Relaxed structures from a DFT study of a stack of Si3N4 on GaN(1-100)

They can include metastable forms and reference structures, such as a clean host or a free molecule. Learned potentials proposed many of the starting structures, and made any amorphous part.

A periodic cell (Ga80H18N150Si50), relaxed in r2SCAN:
298
Lattice="12.7344 0 0 0 10.3688 0 -0.7444 -0.0573 24.4299" pbc="T T T"
H 7.711 9.912 -0.002
Ga 4.683 2.421 0.452
Ga 10.941 2.441 0.528
Ga 7.785 2.59 0.453
N 4.555 4.466 0.532
N 1.422 9.605 0.619
Ga 1.464 2.527 0.664
N 1.289 4.572 0.702
N 7.69 4.604 0.704
N 10.842 9.689 0.694
N 10.826 4.457 0.756
Ga 1.274 7.686 0.915
Ga 4.552 7.748 0.934
Ga 10.833 7.725 0.935
N 4.735 9.689 0.859
Ga 7.711 7.713 0.967
N 7.768 9.652 0.983
N 9.339 1.949 1.544
Ga 12.538 10.333 1.522
N 3.094 1.929 1.602
N 12.541 1.919 1.559
N 6.252 1.989 1.581
Ga 2.949 5.132 1.581
Ga 3.029 10.338 1.64
Ga 9.355 0.011 1.739
Ga 6.101 5.125 1.69
Ga 9.275 5.135 1.745
Ga 12.44 5.141 1.7
Ga 6.219 0.054 1.799
N 2.911 7.083 1.756
N 6.101 7.061 1.841
N 9.28 7.074 1.881
N 12.412 7.1 1.853
Ga 12.52 2.54 3.438
Ga 3.022 2.559 3.448
Ga 9.338 2.555 3.446
N 2.968 4.512 3.445
N 12.525 9.718 3.424
Ga 6.18 2.57 3.457
N 6.126 4.508 3.514
N 12.489 4.491 3.518
N 2.975 9.697 3.475
N 9.304 4.494 3.553
Ga 2.935 7.734 3.571
Ga 6.127 7.75 3.622
Ga 12.476 7.76 3.623
N 6.166 9.712 3.59
N 9.355 9.713 3.555
Ga 9.309 7.751 3.65
N 1.398 1.931 4.37
N 4.591 1.93 4.412
N 7.76 1.932 4.412
N 10.935 1.925 4.394
Ga 1.369 5.139 4.407
Ga 4.533 5.154 4.433
Ga 1.375 10.347 4.382
Ga 4.551 10.348 4.443
Ga 10.962 10.346 4.425
Ga 10.908 5.142 4.465
Ga 7.714 5.153 4.465
N 1.351 7.097 4.484
N 4.521 7.107 4.496
N 7.71 7.103 4.53
N 10.9 7.097 4.536
Ga 7.762 10.353 4.473
Ga 1.386 2.559 6.236
N 1.374 9.701 6.228
Ga 4.572 2.57 6.262
Ga 7.749 2.566 6.27
Ga 10.934 2.553 6.259
N 1.38 4.511 6.256
N 4.551 4.521 6.273
N 7.721 4.513 6.294
N 10.911 4.502 6.298
Ga 1.362 7.742 6.305
Ga 7.72 7.749 6.344
Ga 10.905 7.739 6.346
Ga 4.539 7.753 6.32
N 4.543 9.708 6.271
N 7.752 9.703 6.287
N 10.951 9.697 6.264
Ga 6.148 -0.014 7.166
N -0.198 1.917 7.187
N 2.973 1.933 7.184
N 6.156 1.94 7.21
N 9.345 1.922 7.195
Ga -0.215 5.134 7.196
Ga 9.311 5.141 7.227
Ga 2.963 5.154 7.205
Ga 6.136 5.16 7.223
N 2.949 7.107 7.223
N 6.124 7.113 7.245
N 9.305 7.093 7.247
N 12.509 7.09 7.22
Ga -0.195 10.332 7.189
Ga 2.949 10.347 7.177
Ga 9.353 10.337 7.174
Ga -0.192 2.534 9.048
Ga 2.981 2.583 9.032
Ga 9.345 2.551 9.05
N -0.21 4.485 9.032
Ga -0.243 7.724 9.043
Ga 2.951 7.756 9.045
N -0.183 9.68 9.024
N 2.958 9.711 9.009
N 6.151 9.724 8.976
N 9.344 9.679 8.984
Ga 6.162 2.592 9.066
N 2.983 4.531 9.052
N 6.144 4.535 9.061
N 9.292 4.499 9.065
Ga 9.284 7.725 9.078
Ga 6.131 7.769 9.075
Ga 4.565 0.033 9.869
Ga 7.755 -0.018 9.873
Ga 10.911 5.093 9.948
N 10.89 7.046 9.937
N 1.351 7.091 9.944
Ga 10.935 10.288 9.909
N 1.418 1.908 9.989
N 7.76 1.944 9.997
N 10.948 1.874 9.968
N 4.554 1.992 10.007
Ga 1.377 5.132 9.961
Ga 4.575 5.175 10.014
Ga 7.708 5.155 10.043
N 4.532 7.127 9.98
N 7.692 7.106 10.037
Ga 1.396 10.322 9.992
N 7.758 9.684 11.64
N 4.614 9.78 11.641
Ga 1.295 7.735 11.748
N 10.947 9.585 11.69
Ga 1.458 2.524 11.834
Ga 10.975 2.456 11.825
N 10.901 4.398 11.751
N 1.406 4.468 11.784
Ga 10.832 7.643 11.759
Ga 4.487 7.822 11.78
Ga 7.799 2.597 11.859
Ga 4.565 2.674 11.87
N 7.659 4.549 11.904
N 4.608 4.62 11.882
Ga 7.65 7.761 11.894
N 1.431 9.692 11.853
Ga 6.225 0.051 12.543
N 6.173 1.972 12.648
N -0.303 6.96 12.63
Ga 9.359 10.146 12.621
N -0.096 1.85 12.749
Ga -0.236 4.961 12.707
N 2.854 7.104 12.703
N 9.383 1.735 12.789
Ga 9.333 4.961 12.787
Ga 2.942 5.17 12.763
N 9.27 6.944 12.766
Ga -0.23 10.245 12.752
Ga 3.137 10.336 12.764
N 6 7.372 12.934
N 3.034 1.93 12.976
Ga 6.121 5.302 13.042
H 6.164 2.149 13.655
N 3.84 9.173 14.145
H 11.963 9.894 14.139
Si 2.67 7.987 14.227
N 8.964 9.205 14.211
N -0.313 4.042 14.348
Si -0.297 7.42 14.297
N 9.299 3.886 14.37
N 3.165 4.35 14.415
Si 9.28 7.548 14.444
Si 5.453 8.561 14.358
N 6.369 9.978 14.371
Si 9.58 2.195 14.509
Si -0.106 2.382 14.458
Si 2.912 2.663 14.647
N 1.056 8.453 14.611
N 6.021 5.001 14.991
N 10.884 7.516 14.962
N 11.166 1.78 15.127
Si 7.874 10.048 15.187
N 1.401 2.147 15.394
N 0.291 6.285 15.415
Si 4.476 4.425 15.522
N 8.426 6.329 15.494
H 11.169 0.861 15.556
N 8.578 1.237 15.627
N 2.877 7.15 15.687
N 4.274 2.653 15.802
Si -0.359 4.824 15.848
N 5.573 7.579 15.753
Si 9.181 4.688 15.854
Si 6.764 6.314 16.034
H 10.939 7.297 15.951
Si 1.274 7.444 16.091
H 7.327 3.522 16.446
N 10.778 4.854 16.513
N 7.684 9.052 16.548
Si 4.193 7.117 16.69
H 6.707 8.816 16.693
N 2.229 0.109 16.892
N 8.249 3.568 16.881
N 4.262 5.373 16.985
Si 1.617 1.756 17.138
H 1.589 4.867 17.111
N 0.647 4.506 17.233
Si 8.647 1.891 17.298
Si 4.425 2.239 17.468
N 0.793 8.019 17.566
H 9.905 9.771 17.573
Si 1.038 9.72 17.847
N 6.611 6.26 17.896
Si 8.532 9.47 17.948
N 12.044 9.95 17.937
N 4.785 0.597 18.024
N 2.85 2.519 18.139
Si 10.861 5.346 18.122
N 3.843 8.098 18.079
Si 3.43 9.842 18.098
N 5.623 3.289 18.234
Si 5.372 5.091 18.248
N 7.74 0.671 18.308
N 0.234 2.005 18.268
N 10.1 2.121 18.276
N 10.901 7.041 18.3
Si 12.08 8.214 18.467
Si 11.499 1.05 18.704
Si 0.371 3.707 18.724
H 2.324 6.203 18.861
Si 6.21 0.275 19.029
N 9.331 5.136 18.975
N 8.46 8.081 18.964
N 11.577 4.229 19.241
N 2.086 9.848 19.234
Si 6.859 7.509 19.277
Si 9.963 3.524 19.412
Si 9.536 6.844 19.39
Si 3.416 7 19.412
N 6.041 9.005 19.411
N 4.755 5.849 19.706
Si 5.8 2.773 19.903
Si 2.761 2.886 19.861
N 1.571 4.171 19.915
H 7.513 4.356 19.891
N -0.148 8.362 20.077
H 5.325 8.931 20.131
N 11.04 0.451 20.359
N 6.016 1.176 20.508
N 4.317 3.266 20.502
Si 1.482 8.93 20.517
N 6.964 3.841 20.584
N 2.823 7.836 20.815
N 9.454 2.833 20.934
N 2.116 1.814 21.006
H 12.071 3.358 20.961
N 9.977 6.888 21.009
N 6.882 7.216 21.003
Si 4.775 4.799 21.114
H 10.69 6.182 21.214
Si 11.869 9.502 21.166
H 7.031 6.259 21.288
H 2.774 1.144 21.38
N -0.635 2.529 21.543
Si 1.743 4.981 21.465
Si 10.62 1.706 21.553
N 0.691 9.782 21.805
Si 8.026 3.235 21.878
N 3.345 5.209 21.88
Si 0.955 2.32 22.153
Si 5.886 1.01 22.296
N 1.153 6.392 22.357
Si 9.782 7.825 22.39
Si 6.933 8.263 22.441
H 11.555 3.894 22.479
Si 2.616 7.452 22.505
N 10.979 9.056 22.537
N 8.51 9.031 22.642
N 1.207 3.918 22.663
N 5.575 4.845 22.689
N 5.736 9.584 22.667
N 7.119 2.103 22.906
N 8.443 4.605 22.858
N 11.444 4.841 22.863
N 2.682 9.182 23.111
N 10.14 1.32 23.195
N 4.428 1.256 23.304
Si 0.323 5.197 23.43
Si 4.068 5.289 23.434
Si 9.831 10.02 23.387
Si 1.208 10.077 23.384
Si 6.987 5.332 23.527
Si 4.181 9.922 23.533
N 1.014 1.387 23.564
Si 9.947 5.156 23.583
N 9.89 6.819 23.737
N 3.739 6.922 23.683
N 6.89 7.03 23.651
H 0.012 6.801 24.096

A periodic cell (Ga80H18N150Si50), relaxed in HSE06:
298
Lattice="12.7344 0 0 0 10.3688 0 -0.7444 -0.0573 24.4299" pbc="T T T"
Ga 4.685 2.42 0.453
Ga 10.94 2.439 0.527
Ga 7.785 2.594 0.452
N 4.559 4.469 0.528
N 1.427 9.608 0.618
Ga 1.466 2.528 0.66
N 1.294 4.576 0.698
N 7.692 4.609 0.7
N 10.845 9.691 0.691
N 10.828 4.458 0.751
Ga 1.279 7.686 0.911
Ga 4.553 7.75 0.931
Ga 10.836 7.726 0.929
N 4.734 9.69 0.855
Ga 7.714 7.711 0.963
N 7.769 9.65 0.98
N 9.338 1.95 1.542
Ga 12.541 10.335 1.519
N 3.095 1.931 1.6
N 12.543 1.921 1.555
N 6.254 1.99 1.579
Ga 2.954 5.135 1.577
Ga 3.031 10.339 1.637
Ga 9.355 0.011 1.735
Ga 6.104 5.128 1.685
Ga 9.279 5.138 1.739
Ga 12.443 5.144 1.693
Ga 6.221 0.053 1.793
N 2.914 7.086 1.754
N 6.103 7.063 1.838
N 12.415 7.103 1.847
N 9.283 7.076 1.878
Ga 12.522 2.541 3.435
Ga 3.023 2.56 3.446
Ga 9.339 2.556 3.444
N 2.971 4.514 3.442
N 12.527 9.719 3.422
Ga 6.181 2.571 3.455
N 6.128 4.51 3.51
N 9.306 4.496 3.547
N 12.492 4.493 3.513
N 2.977 9.7 3.473
Ga 2.938 7.735 3.57
Ga 6.129 7.751 3.62
Ga 9.312 7.751 3.647
Ga 12.478 7.76 3.619
N 6.167 9.714 3.587
N 9.356 9.715 3.552
N 1.399 1.933 4.369
N 4.592 1.932 4.41
N 7.761 1.933 4.411
N 10.937 1.927 4.392
Ga 1.371 5.14 4.404
Ga 4.535 5.155 4.431
Ga 1.377 10.348 4.381
Ga 4.552 10.349 4.441
Ga 10.963 10.347 4.423
Ga 10.91 5.142 4.461
Ga 7.717 5.153 4.462
N 1.353 7.099 4.481
N 4.524 7.108 4.495
N 7.713 7.105 4.528
N 10.903 7.098 4.533
Ga 7.763 10.354 4.471
Ga 1.387 2.559 6.235
N 1.376 9.702 6.228
Ga 4.573 2.57 6.261
Ga 7.75 2.566 6.269
Ga 10.935 2.553 6.258
N 1.381 4.512 6.254
N 4.552 4.522 6.272
N 7.723 4.514 6.292
N 10.912 4.503 6.296
Ga 1.364 7.741 6.303
Ga 7.722 7.748 6.343
Ga 10.907 7.739 6.344
Ga 4.541 7.752 6.319
N 4.545 9.709 6.269
N 7.753 9.704 6.285
N 10.953 9.698 6.263
Ga 6.149 -0.015 7.165
N -0.197 1.918 7.187
N 2.974 1.934 7.185
N 6.157 1.941 7.209
N 9.346 1.923 7.194
Ga -0.214 5.134 7.196
Ga 9.313 5.14 7.226
Ga 2.965 5.154 7.204
Ga 6.138 5.159 7.223
N 2.95 7.108 7.223
N 6.127 7.114 7.245
N 9.308 7.094 7.247
N 12.511 7.091 7.22
Ga -0.194 10.332 7.188
Ga 2.951 10.347 7.177
Ga 9.355 10.337 7.173
Ga -0.191 2.533 9.049
Ga 2.982 2.582 9.033
Ga 9.347 2.551 9.05
N -0.209 4.485 9.032
Ga -0.241 7.723 9.044
Ga 2.952 7.754 9.046
N -0.181 9.681 9.024
N 2.96 9.711 9.009
N 6.152 9.724 8.976
N 9.346 9.679 8.984
Ga 6.163 2.591 9.066
N 2.984 4.531 9.051
N 6.145 4.535 9.061
N 9.294 4.499 9.065
Ga 9.286 7.724 9.078
Ga 6.132 7.768 9.076
Ga 4.567 0.031 9.87
Ga 7.757 -0.019 9.872
Ga 10.912 5.093 9.95
N 10.892 7.047 9.941
N 1.352 7.092 9.948
Ga 10.936 10.288 9.909
N 1.419 1.908 9.992
N 7.762 1.944 9.996
N 10.949 1.875 9.97
N 4.554 1.991 10.007
Ga 1.378 5.131 9.962
Ga 4.576 5.174 10.015
Ga 7.71 5.153 10.044
N 4.534 7.127 9.983
N 7.694 7.105 10.038
Ga 1.398 10.321 9.992
N 7.76 9.683 11.638
N 4.615 9.778 11.642
N 10.948 9.585 11.69
Ga 1.46 2.523 11.837
Ga 10.975 2.457 11.828
N 10.902 4.399 11.754
N 1.406 4.467 11.785
Ga 10.834 7.642 11.764
Ga 1.297 7.733 11.754
Ga 4.486 7.822 11.785
Ga 7.799 2.594 11.859
Ga 4.566 2.669 11.873
N 7.659 4.547 11.906
N 4.61 4.617 11.881
Ga 7.653 7.761 11.896
N 1.434 9.691 11.854
Ga 6.226 0.044 12.543
N 6.174 1.965 12.646
N -0.3 6.96 12.635
Ga 9.36 10.145 12.62
Ga -0.235 4.96 12.71
N 2.855 7.099 12.704
Ga -0.228 10.246 12.748
N 9.383 1.736 12.789
N -0.095 1.852 12.753
Ga 9.332 4.958 12.789
Ga 2.945 5.165 12.763
N 9.271 6.941 12.766
Ga 3.138 10.332 12.766
N 6.002 7.37 12.934
N 3.034 1.928 12.981
Ga 6.12 5.299 13.042
H 6.166 2.141 13.651
N 3.846 9.162 14.136
H 11.97 9.874 14.14
Si 2.674 7.979 14.229
N 8.964 9.196 14.204
Si -0.296 7.419 14.301
N 9.301 3.882 14.371
N -0.31 4.046 14.353
N 3.172 4.347 14.414
Si 9.278 7.54 14.443
Si 5.458 8.552 14.352
N 6.374 9.967 14.369
Si 9.583 2.192 14.509
Si -0.104 2.386 14.459
N 1.061 8.447 14.614
Si 2.91 2.666 14.652
N 6.017 5 14.992
N 10.882 7.507 14.961
N 11.168 1.777 15.12
Si 7.88 10.04 15.184
N 1.4 2.15 15.397
N 0.287 6.29 15.428
H 11.174 0.858 15.543
Si 4.475 4.426 15.528
N 8.421 6.319 15.489
N 8.586 1.228 15.625
N 2.878 7.152 15.693
N 4.266 2.659 15.812
N 5.576 7.577 15.753
Si 9.178 4.682 15.855
Si -0.364 4.827 15.853
H 10.938 7.274 15.945
Si 6.758 6.307 16.032
Si 1.276 7.45 16.096
H 7.325 3.521 16.464
N 10.773 4.856 16.515
N 7.696 9.043 16.543
Si 4.197 7.12 16.694
H 6.723 8.788 16.674
N 2.22 0.114 16.906
N 8.253 3.557 16.88
N 4.265 5.377 16.987
Si 1.612 1.76 17.142
H 1.572 4.87 17.123
N 0.634 4.502 17.238
Si 8.65 1.881 17.293
Si 4.413 2.247 17.476
N 0.79 8.027 17.571
H 9.903 9.78 17.596
N 6.607 6.261 17.893
Si 1.032 9.725 17.864
N 12.038 9.949 17.948
N 4.774 0.608 18.034
Si 8.524 9.469 17.951
N 2.838 2.527 18.143
Si 10.861 5.34 18.126
N 3.841 8.104 18.08
Si 3.424 9.848 18.104
N 5.617 3.294 18.238
N 7.731 0.669 18.298
N 0.232 1.998 18.273
N 10.095 2.112 18.28
Si 5.371 5.095 18.251
N 10.905 7.034 18.312
Si 12.078 8.214 18.472
Si 11.495 1.049 18.711
Si 0.364 3.698 18.727
H 2.339 6.191 18.858
Si 6.204 0.281 19.024
N 9.332 5.132 18.975
N 8.455 8.075 18.961
N 11.569 4.216 19.241
N 2.086 9.849 19.243
Si 6.852 7.512 19.273
Si 9.956 3.517 19.41
Si 9.532 6.84 19.391
Si 3.421 7.003 19.41
N 6.037 9.01 19.4
N 4.769 5.86 19.708
Si 5.79 2.774 19.906
Si 2.752 2.892 19.863
N 1.562 4.175 19.918
H 7.504 4.354 19.895
N -0.149 8.37 20.08
H 5.344 8.938 20.138
N 11.046 0.461 20.365
N 6.014 1.18 20.509
N 4.308 3.275 20.5
Si 1.48 8.927 20.522
N 6.952 3.845 20.588
N 2.816 7.83 20.811
N 9.444 2.829 20.932
N 2.107 1.819 21.004
H 12.064 3.353 20.955
N 9.968 6.887 21.011
N 6.878 7.233 21.002
Si 4.778 4.804 21.111
H 10.676 6.18 21.221
Si 11.87 9.508 21.168
H 6.973 6.273 21.292
H 2.763 1.15 21.379
Si 1.746 4.981 21.468
Si 10.614 1.709 21.557
N -0.645 2.538 21.557
N 0.69 9.776 21.811
Si 8.018 3.235 21.878
N 3.348 5.222 21.877
Si 0.949 2.321 22.152
Si 5.884 1.013 22.298
N 1.159 6.386 22.364
Si 9.774 7.827 22.388
Si 6.934 8.269 22.443
H 11.563 3.909 22.473
Si 2.62 7.444 22.501
N 10.97 9.059 22.528
N 8.509 9.033 22.649
N 1.21 3.918 22.663
N 5.576 4.852 22.684
N 5.74 9.591 22.671
N 7.113 2.107 22.908
N 8.445 4.602 22.858
N 11.45 4.851 22.866
N 2.686 9.179 23.106
N 10.131 1.32 23.195
N 4.428 1.254 23.305
Si 0.328 5.196 23.431
Si 4.071 5.294 23.432
Si 9.829 10.02 23.385
Si 1.215 10.077 23.385
Si 6.991 5.334 23.523
Si 4.182 9.921 23.531
N 1.018 1.387 23.562
Si 9.948 5.158 23.581
N 6.89 7.031 23.646
N 9.884 6.82 23.733
N 3.742 6.925 23.682
H 0.005 6.812 24.086
H 6.965 9.848 24.425
